Relaxed surfaces of Ti5Ga4 (P63/mcm)

Miller indices refer to the conventional cell with roughly a = 7.8 Å, c = 5.4 Å. A slab's termination, or an adsorbate's site, needn't be the most stable one. Unless it was free, the lattice is the bulk crystal's, which may come from another functional.

A (0001) slab (32 Ga and 40 Ti atoms, net moment 16.5 μB), relaxed in r2SCAN:
72
Lattice="7.8305 0 0 0 13.5629 0 0 0 25.5466" pbc="T T F"
Ga 3.799 6.277 7.351
Ti 3.908 2.412 7.609
Ti 0.065 4.462 7.641
Ga 2.84 0.063 8.539
Ga 6.837 6.749 8.673
Ti 1.3 2.149 8.818
Ga 6.449 2.381 8.761
Ti 4.759 8.455 8.765
Ga 2.306 9.544 8.78
Ga 6.152 10.804 8.756
Ti 0.866 11.788 8.788
Ga 2.536 4.397 8.865
Ti 5.259 4.68 8.915
Ti 1.633 6.976 8.868
Ti 5.433 13.45 8.896
Ga 7.727 0.323 9.916
Ti 7.774 8.988 9.864
Ti 3.828 11.417 9.851
Ti 3.909 2.245 10.132
Ga 3.819 6.493 10.115
Ti 0.008 4.526 10.185
Ga 5.428 9.52 11.179
Ga 1.521 10.878 11.193
Ti 2.167 13.447 11.246
Ti 6.058 6.928 11.346
Ti 2.932 8.626 11.317
Ti 6.855 11.795 11.253
Ga 1.442 2.458 11.534
Ga 4.815 0.016 11.572
Ti 6.586 2.024 11.634
Ga 5.359 4.339 11.612
Ga 0.913 6.788 11.562
Ti 2.703 4.744 11.725
Ti 7.798 9.105 12.638
Ga 0.03 0.035 12.723
Ti 3.896 11.271 12.669
Ga 3.886 6.816 12.823
Ti 3.947 2.323 12.909
Ti 0.02 4.489 12.877
Ti 1.212 11.525 13.822
Ti 5.16 8.805 13.913
Ga 6.386 11.12 13.935
Ga 3.002 0.007 13.984
Ga 6.931 6.797 13.975
Ga 2.473 9.24 14.013
Ti 5.688 0.147 14.201
Ti 0.983 1.845 14.23
Ti 4.891 5.014 14.294
Ti 1.748 6.666 14.301
Ga 6.318 2.738 14.368
Ga 2.395 4.096 14.353
Ti 0.006 9.027 15.415
Ti 3.907 11.308 15.361
Ga 0.096 13.274 15.431
Ga 4.019 7.104 15.631
Ti 3.972 2.207 15.683
Ti 0.087 4.636 15.696
Ti 6.487 11.462 16.632
Ti 2.282 0.195 16.678
Ti 6.313 6.668 16.651
Ti 2.615 8.93 16.729
Ga 1.379 11.178 16.681
Ti 6.987 1.674 16.782
Ga 1.609 2.762 16.767
Ga 5.594 4.022 16.79
Ti 3.049 5.007 16.758
Ga 5.296 9.163 16.786
Ga 4.909 13.53 16.873
Ga 1.075 6.845 17.008
Ti 0.007 9.194 17.937
Ti 3.85 11.243 17.905
Ga 0.116 13.058 18.195

A (11-22) slab (40 Ga and 50 Ti atoms, net moment 28.7 μB), relaxed in r2SCAN:
90
Lattice="9.5252 0 0 0 13.5629 0 0 0 24.7793" pbc="T T F"
Ga 6.878 0 7.422
Ga 9.091 4.35 7.541
Ga 1.638 6.781 7.525
Ga 9.091 9.213 7.541
Ga 9.492 0 7.591
Ti 4.944 1.82 7.743
Ti 4.944 11.743 7.743
Ti 1.557 2.254 7.953
Ga 3.637 4.174 8.042
Ti 6.343 4.562 8.006
Ti 4.264 6.781 8.023
Ti 6.343 9 8.006
Ga 3.637 9.389 8.042
Ti 1.557 11.309 7.953
Ti 8.605 6.781 8.309
Ga 3.175 0 8.373
Ti 8.162 2.12 8.513
Ti 8.162 11.443 8.513
Ti 1.423 4.856 9.417
Ti 1.423 8.707 9.417
Ga 6.362 6.781 9.567
Ga 8.079 0 10.025
Ga 6.024 2.633 10.022
Ga 6.024 10.929 10.022
Ti 1.168 0 10.102
Ti 5.484 0 10.091
Ti 3.23 2.248 10.08
Ti 3.23 11.315 10.08
Ti 7.991 4.573 10.193
Ga 2.976 6.781 10.237
Ti 7.991 8.99 10.193
Ga 0.503 2.592 10.508
Ga 0.503 10.971 10.508
Ti 4.794 4.916 10.578
Ti 4.794 8.647 10.578
Ga 0.132 6.781 10.809
Ga 3.379 0 11.849
Ti 7.823 1.828 11.901
Ti 7.823 11.735 11.901
Ga 2.735 4.182 12.095
Ti 7.325 6.781 12.091
Ga 2.735 9.381 12.095
Ga 0 0 12.39
Ti 4.763 2.303 12.39
Ti 0 4.487 12.39
Ga 4.763 6.781 12.39
Ti 0 9.076 12.39
Ti 4.763 11.26 12.39
Ga 6.791 4.182 12.684
Ti 2.2 6.781 12.688
Ga 6.791 9.381 12.684
Ga 6.146 0 12.93
Ti 1.702 1.828 12.878
Ti 1.702 11.735 12.878
Ga 9.393 6.781 13.97
Ti 4.731 4.916 14.201
Ti 4.731 8.647 14.201
Ga 9.022 2.592 14.271
Ga 9.022 10.971 14.271
Ga 6.549 6.781 14.543
Ti 1.534 4.573 14.586
Ti 1.534 8.99 14.586
Ti 4.041 0 14.688
Ti 8.357 0 14.677
Ti 6.295 2.248 14.7
Ti 6.295 11.315 14.7
Ga 1.447 0 14.755
Ga 3.502 2.633 14.758
Ga 3.502 10.929 14.758
Ga 3.163 6.781 15.212
Ti 8.102 4.856 15.362
Ti 8.102 8.707 15.362
Ti 1.363 2.12 16.266
Ti 1.363 11.443 16.266
Ga 6.35 0 16.406
Ti 0.92 6.781 16.47
Ga 5.888 4.174 16.737
Ga 5.888 9.389 16.737
Ti 7.968 2.254 16.827
Ti 3.182 4.562 16.773
Ti 5.261 6.781 16.756
Ti 3.182 9 16.773
Ti 7.968 11.309 16.827
Ti 4.581 1.82 17.036
Ti 4.581 11.743 17.036
Ga 0.033 0 17.188
Ga 0.434 4.35 17.239
Ga 0.434 9.213 17.239
Ga 7.887 6.781 17.255
Ga 2.647 0 17.357

A (10-10) slab (16 Ga and 20 Ti atoms, net moment 7.7 μB), relaxed in r2SCAN with the first 12 atoms held:
36
Lattice="5.4233 0 0 0 7.8305 0 0 0 26.3591" pbc="T T F"
Ga 0 0 12.228
Ga 2.712 0 12.228
Ti 4.067 2.198 12.228
Ga 1.356 2.978 12.228
Ga 4.067 4.852 12.228
Ti 1.356 5.632 12.228
Ti 1.356 1.099 14.131
Ti 4.067 6.731 14.131
Ti 0 3.915 14.488
Ti 2.712 3.915 14.488
Ga 4.067 1.489 14.807
Ga 1.356 6.341 14.807
Ti 4.067 2.833 7.516
Ti 1.356 4.998 7.516
Ga 1.356 2.387 7.811
Ga 4.067 5.443 7.811
Ti 0 0 7.888
Ti 2.712 0 7.888
Ga 4.067 1.487 9.731
Ga 1.356 6.343 9.731
Ti 0 3.915 9.878
Ti 2.712 3.915 9.878
Ti 1.356 1.128 10.277
Ti 4.067 6.702 10.277
Ga 1.356 2.42 16.378
Ga 4.067 5.411 16.378
Ti 0 0 16.766
Ti 2.712 0 16.766
Ti 4.067 2.925 17.108
Ti 1.356 4.905 17.108
Ti 1.356 1.624 18.834
Ti 4.067 6.207 18.834
Ga 4.067 1.105 18.965
Ga 1.356 6.725 18.965
Ga 0 3.915 19.432
Ga 2.712 3.915 19.432

A (21-31) slab (40 Ga and 50 Ti atoms, net moment 30.5 μB), relaxed in r2SCAN with the first 30 atoms held:
90
Lattice="9.5252 0 0 2.957 13.0469 0 0 0 25.9847" pbc="T T F"
Ti 10.034 3.926 10.897
Ti 9.394 0.497 11.04
Ga 8.172 9.186 11.078
Ti 10.938 8.793 11.212
Ti 3.219 1.333 11.548
Ti 6.307 0.729 11.599
Ga 7.852 5.217 11.683
Ga 4.632 5.713 11.985
Ga 1.411 6.21 12.287
Ti 6.044 10.094 12.422
Ti 2.957 10.697 12.371
Ti 7.85 2.634 12.757
Ga 1.092 2.24 12.891
Ti 9.395 10.929 12.93
Ti 8.755 7.501 13.072
Ga 6.176 7.618 13.143
Ga 7.267 12.539 13.119
Ga 5.084 2.696 13.168
Ti 3.597 7.735 13.215
Ti 2.956 4.306 13.357
Ga 11.26 12.995 13.396
Ti 4.501 12.601 13.53
Ti 9.394 4.538 13.916
Ti 6.307 5.141 13.865
Ga 10.94 9.026 14
Ga 7.72 9.522 14.302
Ga 4.499 10.019 14.604
Ti 6.175 0.856 14.739
Ti 3.088 1.459 14.688
Ti 10.938 6.443 15.075
Ga 10.659 11.35 7.323
Ga 9.522 0.058 7.909
Ti 9.288 2.7 7.922
Ga 7.883 11.791 7.853
Ti 6.23 2.992 7.993
Ti 3.339 3.552 8.309
Ti 4.627 7.989 8.311
Ga 10.625 5.035 8.427
Ga 7.55 7.839 8.408
Ti 5.457 12.69 8.479
Ga 5.219 5.396 8.605
Ga 1.944 8.238 8.609
Ti 7.048 0.332 8.838
Ti 9.342 9.803 8.852
Ti 7.886 4.998 8.982
Ti 3.06 10.698 9.131
Ti 6.165 10.045 9.234
Ga 4.59 1.279 9.265
Ga 1.64 1.897 9.475
Ti 3.043 6.299 9.994
Ga 7.911 2.494 10.1
Ti 9.454 6.902 10.061
Ti 6.239 7.095 10.538
Ti 7.686 11.843 10.536
Ti 5.601 3.646 10.65
Ga 10.549 11.522 10.603
Ga 3.052 3.826 10.82
Ga 4.152 8.809 10.793
Ga 4.901 11.891 10.875
Ga 4.21 6.128 15.271
Ti 9.411 1.666 15.403
Ga 7.406 3.34 15.383
Ti 11.852 11.358 15.376
Ga 8.215 6.443 15.513
Ga 9.295 11.414 15.483
Ga 1.752 3.663 15.604
Ti 6.728 11.591 15.608
Ti 4.592 3.43 15.746
Ti 6.113 8.156 15.764
Ti 2.839 8.366 16.239
Ga 4.476 12.837 16.218
Ti 9.307 8.948 16.295
Ga 7.72 0.254 16.877
Ga 4.731 0.95 16.983
Ti 6.2 5.191 17.03
Ti 9.277 4.448 17.111
Ti 4.443 10.254 17.303
Ti 2.861 5.267 17.441
Ti 2.309 2.089 17.576
Ga 10.315 6.93 17.645
Ga 7.109 9.867 17.669
Ti 6.876 2.533 17.771
Ga 4.703 7.302 17.83
Ga 11.2 10.278 17.848
Ti 7.654 7.26 17.991
Ti 8.923 11.727 17.992
Ga 9.362 2.114 18.341
Ti 6.107 12.299 18.291
Ga 4.51 3.482 18.413
Ti 3.091 12.543 18.387

A (10-10) slab (16 Ga and 20 Ti atoms, net moment 14.3 μB), relaxed in r2SCAN:
36
Lattice="5.4233 0 0 0 7.8305 0 0 0 26.6402" pbc="T T F"
Ga 4.067 1.506 7.362
Ga 1.356 6.325 7.362
Ti 1.356 1.253 7.868
Ti 0 3.915 7.874
Ti 2.712 3.915 7.874
Ti 4.067 6.577 7.868
Ga 0 0 9.712
Ga 2.712 0 9.712
Ti 4.067 2.218 10.013
Ga 1.356 2.922 10.022
Ga 4.067 4.909 10.022
Ti 1.356 5.613 10.013
Ti 1.356 0.942 11.762
Ti 4.067 6.888 11.762
Ti 0 3.915 12.224
Ti 2.712 3.915 12.224
Ga 4.067 1.556 12.588
Ga 1.356 6.275 12.588
Ga 1.356 2.359 14.052
Ga 4.067 5.471 14.052
Ti 0 0 14.416
Ti 2.712 0 14.416
Ti 4.067 2.973 14.878
Ti 1.356 4.858 14.878
Ga 4.067 0.993 16.618
Ti 1.356 1.698 16.627
Ti 4.067 6.133 16.627
Ga 1.356 6.837 16.618
Ga 0 3.915 16.929
Ga 2.712 3.915 16.929
Ti 0 0 18.766
Ti 2.712 0 18.766
Ti 4.067 2.662 18.772
Ti 1.356 5.168 18.772
Ga 1.356 2.409 19.278
Ga 4.067 5.421 19.278

A (10-11) slab (24 Ga and 30 Ti atoms, net moment 19.7 μB), relaxed in r2SCAN with the first 20 atoms held:
54
Lattice="7.8305 0 0 3.9153 8.6833 0 0 0 27.2762" pbc="T T F"
Ti 6.731 5.721 11.455
Ga 7.831 3.387 11.585
Ti 1.099 1.054 11.716
Ga 6.341 0.526 12.138
Ti 3.915 6.846 12.291
Ti 2.198 4.234 12.644
Ga 4.852 4.234 12.644
Ti 3.915 1.622 12.997
Ga 6.341 7.942 13.151
Ti 8.93 7.414 13.573
Ga 7.831 5.081 13.703
Ti 6.731 2.747 13.833
Ga 1.489 2.22 14.255
Ti 3.915 8.54 14.409
Ga 2.978 5.928 14.762
Ti 5.632 5.928 14.762
Ti 3.915 3.315 15.115
Ga 5.404 0.952 15.269
Ti 2.816 0.425 15.691
Ga 7.831 6.774 15.821
Ga 11.547 8.381 7.221
Ti 5.071 6.322 7.825
Ga 10.288 5.947 8.041
Ti 3.781 3.443 8.153
Ga 4.771 0.83 8.482
Ti 2.038 0.867 8.524
Ga 7.407 1.916 8.675
Ti 7.778 6.845 8.791
Ga 6.394 4.393 8.903
Ti 8.995 3.981 9.316
Ti 10.673 8.193 9.751
Ga 5.399 7.58 10.14
Ti 4 5.104 10.181
Ga 2.983 2.491 10.54
Ti 5.631 2.487 10.628
Ti 7.837 8.567 10.893
Ga 9.361 6.201 10.975
Ti 8.875 4.472 16.019
Ti 7.779 1.591 16.5
Ga 6.262 3.952 16.486
Ga 4.822 7.633 16.81
Ti 9.991 7.668 16.861
Ga 2.387 2.572 17.211
Ti 3.798 5.038 17.261
Ti 4.871 1.993 17.82
Ti 6.738 6.288 18.057
Ti 7.954 3.3 18.604
Ga 9.306 5.717 18.624
Ti 1.841 0.552 18.751
Ga 6.965 0.686 18.941
Ga 8.296 8.28 18.911
Ga 5.526 4.279 19.214
Ti 4.076 6.732 19.236
Ti 2.979 3.648 19.515

A (11-21) slab (32 Ga and 40 Ti atoms, net moment 22.9 μB), relaxed in r2SCAN with the first 27 atoms held:
72
Lattice="9.5252 0 0 -0.1308 9.5243 0 0 0 27.018" pbc="T T F"
Ti 6.175 6.26 11.547
Ti 9.394 2.578 12.048
Ti 2.448 9.428 12.048
Ga 0 0 12.146
Ti 6.307 3.175 12.146
Ti 3.088 6.35 12.146
Ti 6.946 0.096 12.243
Ti 0.001 6.947 12.243
Ti 3.219 3.264 12.744
Ga 4.764 1.157 13.319
Ga 1.092 4.78 13.319
Ga 1.544 1.565 13.733
Ti 7.85 4.74 13.733
Ga 5.084 5.154 13.699
Ti 4.632 7.915 13.733
Ga 7.398 7.5 13.767
Ga 7.849 1.973 14.147
Ga 1.865 7.875 14.147
Ti 9.263 9.391 14.722
Ti 5.667 3.034 15.223
Ti 2.956 5.708 15.223
Ga 3.088 3.131 15.32
Ti 9.394 6.305 15.32
Ti 6.176 9.48 15.32
Ti 3.219 0.553 15.418
Ti 0.509 3.227 15.418
Ti 6.307 6.395 15.919
Ga 4.677 4.742 7.375
Ga 8.133 8.246 7.465
Ga 1.372 1.391 7.629
Ti 8.005 1.407 7.567
Ti 1.297 8.024 7.567
Ga 5.296 1.808 7.874
Ga 1.735 5.32 7.874
Ga 6.398 6.487 8.231
Ti 3.119 3.162 8.612
Ti 8.994 6.192 8.906
Ti 6.068 9.078 8.906
Ti 3.292 0.037 8.965
Ti -0.008 3.292 8.965
Ti 6.538 3.944 9.131
Ti 3.854 6.591 9.131
Ti 0.065 0.065 9.481
Ga 7.507 1.669 10.176
Ga 1.566 7.529 10.176
Ga 1.903 1.929 10.516
Ga 7.804 7.912 10.483
Ti 4.709 1.647 10.614
Ga 4.399 4.459 10.605
Ti 1.582 4.731 10.614
Ga 8.315 4.751 11.015
Ga 4.636 8.38 11.015
Ga 7.861 4.312 16.439
Ga 4.204 7.919 16.439
Ga 8.107 8.22 16.73
Ti 7.878 1.52 16.841
Ti 1.412 7.898 16.841
Ga 1.066 1.08 16.984
Ga 4.601 4.664 17.087
Ga 5.135 1.487 17.391
Ga 1.417 5.155 17.391
Ti 2.813 2.852 17.808
Ti 8.629 6.24 18.309
Ti 6.121 8.714 18.309
Ti 9.352 3.107 18.431
Ti 2.979 9.393 18.431
Ti 6.473 3.65 18.526
Ti 3.56 6.522 18.526
Ti 9.146 9.272 18.895
Ga 6.105 6.189 18.98
Ga 7.382 1.4 19.475
Ga 1.298 7.401 19.475

A (21-30) slab (32 Ga and 40 Ti atoms, net moment 24.3 μB), relaxed in r2SCAN with the first 31 atoms held:
72
Lattice="5.4233 0 0 0 20.7176 0 0 0 26.332" pbc="T T F"
Ti 4.067 15.396 11.037
Ti 0 8.879 11.172
Ti 2.712 8.879 11.172
Ga 1.356 16.133 11.293
Ti 1.356 1.662 11.442
Ti 4.067 11.657 11.757
Ga 4.067 17.903 11.906
Ti 0 4.439 12.026
Ti 2.712 4.439 12.026
Ti 1.356 18.64 12.161
Ga 1.356 11.067 12.268
Ga 1.356 6.836 12.519
Ti 1.356 13.734 12.476
Ga 0 0 12.881
Ga 2.712 0 12.881
Ga 4.067 13.881 13.242
Ti 4.067 6.984 13.285
Ga 4.067 9.651 13.494
Ti 4.067 2.077 13.6
Ti 0 16.278 13.735
Ti 2.712 16.278 13.735
Ga 1.356 2.814 13.856
Ti 1.356 9.061 14.005
Ti 4.067 19.056 14.32
Ga 4.067 4.585 14.469
Ti 0 11.839 14.59
Ti 2.712 11.839 14.59
Ti 1.356 5.322 14.724
Ga 1.356 18.466 14.831
Ti 1.356 0.415 15.039
Ga 1.356 14.235 15.082
Ti 1.356 19.369 7.582
Ga 4.067 19.808 8.032
Ga 4.067 15.532 8.405
Ti 0.002 1.352 8.761
Ti 2.71 1.352 8.761
Ti 1.356 15.347 8.839
Ti 4.067 4.208 9.416
Ga 4.067 10.557 9.365
Ga 1.356 3.642 9.538
Ti 2.729 17.756 9.458
Ti 5.406 17.756 9.458
Ti 1.356 10.91 9.692
Ga 2.739 13.237 9.88
Ga 5.396 13.237 9.88
Ti 1.356 6.254 9.986
Ga 1.356 20.126 10.051
Ga 4.067 6.512 10.628
Ti 4.067 20.291 10.706
Ga 4.067 2.205 11.01
Ga 4.067 0.545 15.744
Ti 4.067 14.544 15.83
Ga 0.018 7.463 15.874
Ga 2.694 7.463 15.874
Ga 4.067 17.11 15.971
Ti 4.067 9.791 16.116
Ti 0.015 2.942 16.298
Ti 2.697 2.942 16.298
Ga 1.356 9.95 16.484
Ti 1.356 16.321 16.635
Ti 4.067 5.349 16.925
Ga 4.067 12.242 17.112
Ti 1.356 12.525 17.074
Ti 0.016 19.26 17.14
Ti 2.695 19.26 17.14
Ga 1.356 5.166 17.349
Ga 1.356 0.902 17.686
Ti 4.067 1.362 18.195
Ga 2.729 14.482 18.35
Ga 5.406 14.482 18.35
Ti 4.067 16.815 18.49
Ga 1.356 17.596 18.843

A (10-12) slab (40 Ga and 50 Ti atoms, net moment 31.8 μB), relaxed in r2SCAN:
90
Lattice="7.8305 0 0 0 14.607 0 0 0 27.2891" pbc="T T F"
Ga 4.772 13.203 7.528
Ti 2.019 13.054 7.647
Ti 3.733 1.123 7.848
Ga 7.322 14.026 7.845
Ti 0.122 8.027 7.977
Ga 2.359 5.918 8.095
Ga 1.503 10.456 8.336
Ti 6.722 11.424 8.312
Ga 2.246 3.347 8.463
Ti 4.778 4.173 8.481
Ga 6.298 1.838 8.787
Ga 5.415 9.082 8.76
Ti 1.039 1.124 9.201
Ti 2.856 8.301 9.168
Ti 3.925 11.367 9.283
Ti 7.679 4.129 9.443
Ti 5.969 6.747 9.866
Ga 3.032 14.073 9.883
Ti 5.696 14.073 10.026
Ga 0.829 6.699 10.105
Ti 0.926 12.397 10.109
Ti 7.723 9.319 10.222
Ti 3.99 2.097 10.255
Ti 2.898 5.027 10.687
Ga 5.447 4.409 11.044
Ga 6.304 11.68 10.96
Ga 2.314 10.235 11.195
Ga 0.078 14.482 11.232
Ga 1.519 2.887 11.27
Ga 3.867 7.222 11.262
Ti 4.899 9.525 11.505
Ti 6.812 2.203 11.574
Ti 3.866 12.461 11.925
Ti 0.018 5.112 12.064
Ga 6.833 7.763 12.297
Ga 4.88 0.528 12.378
Ti 2.267 0.619 12.388
Ti 1.65 7.947 12.442
Ti 0.059 10.358 12.802
Ti 3.883 3.115 12.863
Ti 6.635 13.365 13.223
Ti 5.071 6.019 13.285
Ga 1.452 12.799 13.279
Ga 2.433 5.524 13.468
Ga 0 1.007 13.645
Ga 3.915 8.31 13.645
Ga 5.397 11.096 13.821
Ga 6.379 3.821 14.01
Ti 2.759 10.602 14.004
Ti 1.195 3.256 14.066
Ti 3.948 13.506 14.426
Ti 7.771 6.263 14.487
Ti 6.18 8.674 14.847
Ti 5.564 1.395 14.902
Ga 2.951 1.485 14.912
Ga 0.998 8.858 14.992
Ti 7.812 11.508 15.225
Ti 3.964 4.159 15.364
Ti 1.019 14.418 15.715
Ti 2.931 7.096 15.784
Ga 3.964 9.398 16.027
Ga 6.312 13.733 16.019
Ga 7.752 2.139 16.057
Ga 5.516 6.386 16.094
Ga 2.384 12.211 16.246
Ga 1.526 4.941 16.329
Ti 4.932 11.593 16.602
Ti 3.841 14.524 17.034
Ti 0.107 7.302 17.068
Ti 6.904 4.223 17.181
Ga 7.002 9.922 17.184
Ti 2.135 2.547 17.263
Ga 4.799 2.547 17.406
Ti 1.861 9.874 17.423
Ti 0.152 12.491 17.846
Ti 3.906 5.253 18.006
Ti 6.792 0.889 18.088
Ti 4.974 8.319 18.121
Ga 1.532 0.175 18.502
Ga 2.415 7.538 18.529
Ti 3.052 12.447 18.808
Ga 5.584 13.273 18.827
Ti 1.109 5.196 18.977
Ga 6.327 6.165 18.953
Ga 5.471 10.703 19.194
Ti 7.709 8.594 19.312
Ti 4.097 0.89 19.441
Ga 0.509 2.594 19.444
Ti 5.812 3.566 19.642
Ga 3.058 3.418 19.761

A (11-20) slab (24 Ga and 30 Ti atoms, net moment 19.4 μB), relaxed in r2SCAN with the first 18 atoms held:
54
Lattice="5.4233 0 0 0 13.5629 0 0 0 25.9646" pbc="T T F"
Ti 1.356 6.781 11.265
Ga 4.067 2.579 11.493
Ga 4.067 10.983 11.493
Ti 1.356 1.904 11.883
Ti 1.356 11.659 11.883
Ga 4.067 6.781 12.045
Ga 0 0 12.982
Ga 2.712 0 12.982
Ti 0 4.521 12.982
Ti 2.712 4.521 12.982
Ti 0 9.042 12.982
Ti 2.712 9.042 12.982
Ga 1.356 6.781 13.919
Ti 4.067 1.904 14.081
Ti 4.067 11.659 14.081
Ga 1.356 2.579 14.472
Ga 1.356 10.983 14.472
Ti 4.067 6.781 14.699
Ti 1.356 0 7.542
Ga 4.067 4.269 7.658
Ga 4.067 9.294 7.658
Ti 1.356 4.502 8.029
Ti 1.356 9.061 8.029
Ga 4.067 0 8.083
Ga 2.722 6.781 8.574
Ga 5.413 6.781 8.574
Ti 2.72 2.239 9.064
Ti 5.415 2.239 9.064
Ti 2.72 11.323 9.064
Ti 5.415 11.323 9.064
Ga 1.356 0 10.091
Ti 4.067 5.031 10.184
Ti 4.067 8.532 10.184
Ga 1.356 4.21 10.612
Ga 1.356 9.353 10.612
Ti 4.067 0 10.754
Ti 1.356 0 15.211
Ga 4.067 4.21 15.352
Ga 4.067 9.353 15.352
Ti 1.356 5.031 15.78
Ti 1.356 8.532 15.78
Ga 4.067 0 15.873
Ti 0.009 2.239 16.901
Ti 2.703 2.239 16.901
Ti 0.009 11.323 16.901
Ti 2.703 11.323 16.901
Ga 0.01 6.781 17.391
Ga 2.702 6.781 17.391
Ga 1.356 0 17.882
Ti 4.067 4.502 17.936
Ti 4.067 9.061 17.936
Ga 1.356 4.269 18.306
Ga 1.356 9.294 18.306
Ti 4.067 0 18.422

A (10-12) slab (40 Ga and 50 Ti atoms, net moment 30.5 μB), relaxed in r2SCAN with the first 34 atoms held:
90
Lattice="7.8305 0 0 0 14.607 0 0 0 27.002" pbc="T T F"
Ti 0 4.198 11.259
Ti 3.915 11.501 11.259
Ga 0.937 6.8 11.679
Ti 6.113 6.8 11.679
Ga 2.978 14.104 11.679
Ti 5.632 14.104 11.679
Ti 3.915 2.099 12.098
Ti 0 9.402 12.098
Ti 2.816 5.032 12.386
Ti 1.099 12.336 12.386
Ga 5.404 4.405 12.637
Ga 6.341 11.709 12.637
Ga 0 0 12.938
Ga 3.915 7.303 12.938
Ga 1.489 2.898 13.239
Ga 2.426 10.202 13.239
Ti 6.731 2.271 13.49
Ti 5.014 9.575 13.49
Ti 0 5.205 13.777
Ti 3.915 12.508 13.777
Ti 2.198 0.503 14.197
Ga 4.852 0.503 14.197
Ti 1.717 7.807 14.197
Ga 6.894 7.807 14.197
Ti 3.915 3.106 14.616
Ti 0 10.409 14.616
Ti 5.014 6.039 14.903
Ti 6.731 13.343 14.903
Ga 2.426 5.412 15.154
Ga 1.489 12.715 15.154
Ga 0 1.007 15.456
Ga 3.915 8.31 15.456
Ga 6.341 3.905 15.757
Ga 5.404 11.209 15.757
Ga 5.384 2.616 7.744
Ga 4.283 5.235 7.68
Ga 6.362 9.92 7.744
Ga 7.463 12.538 7.68
Ti 2.811 2.988 7.753
Ti 1.104 10.291 7.753
Ga 1.413 0.758 8.248
Ga 2.502 8.062 8.248
Ti 6.617 0.4 8.511
Ti 5.129 7.703 8.511
Ti 0.06 3.082 8.777
Ti 3.855 10.385 8.777
Ga 6.878 5.694 9.101
Ga 4.867 12.997 9.101
Ti 1.8 5.638 9.156
Ti 2.115 12.942 9.156
Ti 3.885 1.003 9.463
Ti 0.03 8.306 9.463
Ti 4.899 3.978 10.03
Ti 6.847 11.282 10.03
Ga 2.369 3.35 10.302
Ga 3.956 6.287 10.337
Ga 1.547 10.653 10.302
Ga 7.79 13.591 10.337
Ga 6.31 1.884 10.738
Ga 5.436 9.187 10.738
Ti 1.045 1.209 10.928
Ti 2.87 8.512 10.928
Ti 0.996 3.23 16.306
Ti -0.001 6.235 16.341
Ti 2.919 10.534 16.306
Ti 3.916 13.538 16.341
Ti 5.642 1.57 16.645
Ti 6.104 8.874 16.645
Ga 2.997 1.539 16.663
Ga 0.918 8.843 16.663
Ti 3.893 4.177 17.161
Ti 0.022 11.481 17.161
Ti 2.808 7.143 17.473
Ti 1.107 14.446 17.473
Ga 5.448 6.453 17.693
Ga 6.298 13.757 17.693
Ti 6.753 4.164 18.383
Ga 1.461 5.005 18.382
Ti 4.993 11.467 18.383
Ga 2.454 12.309 18.382
Ti 3.88 0.005 18.727
Ti 0.036 7.308 18.727
Ga 7.271 1.498 18.854
Ga 4.475 8.801 18.854
Ti 2.007 2.474 18.96
Ti 1.909 9.778 18.96
Ga 4.757 2.549 19.215
Ga 6.989 9.853 19.215
Ti 3.924 5.17 19.492
Ti 7.822 12.474 19.492

A (21-30) slab (32 Ga and 40 Ti atoms, net moment 20.8 μB), relaxed in r2SCAN:
72
Lattice="5.4233 0 0 0 20.7176 0 0 0 24.9526" pbc="T T F"
Ga 3.031 0.375 7.624
Ti 4.22 7.285 7.787
Ga 4.255 13.788 7.819
Ga 4.056 9.803 7.971
Ga 1.652 2.513 8.222
Ti 4.43 2.482 8.26
Ti 5.258 16.254 8.294
Ti 2.689 16.065 8.44
Ti 1.371 9.139 8.618
Ti 3.891 18.957 8.883
Ti 1.477 4.954 9.036
Ga 4.193 4.905 9.07
Ga 1.226 18.377 9.07
Ti 2.672 11.822 9.173
Ga 1.115 14.101 9.313
Ti 0.971 0.214 9.364
Ti 5.308 11.69 9.38
Ga 2.739 7.236 9.846
Ga 0.181 7.182 9.913
Ga 3.833 0.604 10.197
Ti 3.832 14.263 10.336
Ga 4.042 16.955 10.633
Ti 0.06 2.935 10.717
Ti 4.18 9.312 10.742
Ti 2.794 3.078 10.755
Ti 1.349 16.348 10.884
Ga 1.49 10.204 11.062
Ti 5.361 19.298 11.413
Ti 2.653 19.169 11.508
Ti 4.123 5.862 11.628
Ga 3.827 11.904 11.669
Ti 1.113 12.76 11.662
Ga 1.411 5.198 11.801
Ga 1.509 0.85 11.876
Ti 1.487 7.825 12.144
Ga 5.259 14.878 12.408
Ga 2.547 14.718 12.544
Ti 4.199 1.054 12.809
Ga 4.22 8.028 13.076
Ga 4.123 3.681 13.152
Ti 1.411 3.017 13.325
Ti 3.825 16.836 13.29
Ga 1.116 17.693 13.284
Ti 5.364 10.428 13.444
Ti 2.649 10.299 13.539
Ga 4.202 19.393 13.89
Ti 4.06 13.249 14.069
Ti 0.082 5.801 14.198
Ti 2.772 5.944 14.236
Ti 1.468 20.285 14.211
Ga 1.331 12.642 14.32
Ti 1.12 15.333 14.617
Ga 1.121 8.275 14.756
Ga 2.893 1.697 15.039
Ga 0.028 1.643 15.106
Ti 3.683 8.665 15.588
Ga 3.827 15.496 15.639
Ti 2.596 17.907 15.572
Ti 5.384 17.774 15.78
Ti 4.189 3.925 15.917
Ga 1.481 3.974 15.882
Ga 3.938 11.22 15.882
Ti 1.179 10.64 16.07
Ti 4.082 20.457 16.335
Ti 5.401 13.531 16.513
Ti 1.718 6.397 16.693
Ga 4.363 6.366 16.731
Ti 2.547 13.343 16.659
Ga 1.345 19.794 16.982
Ga 1.543 15.809 17.133
Ti 1.508 1.594 17.166
Ga 0.319 8.504 17.329
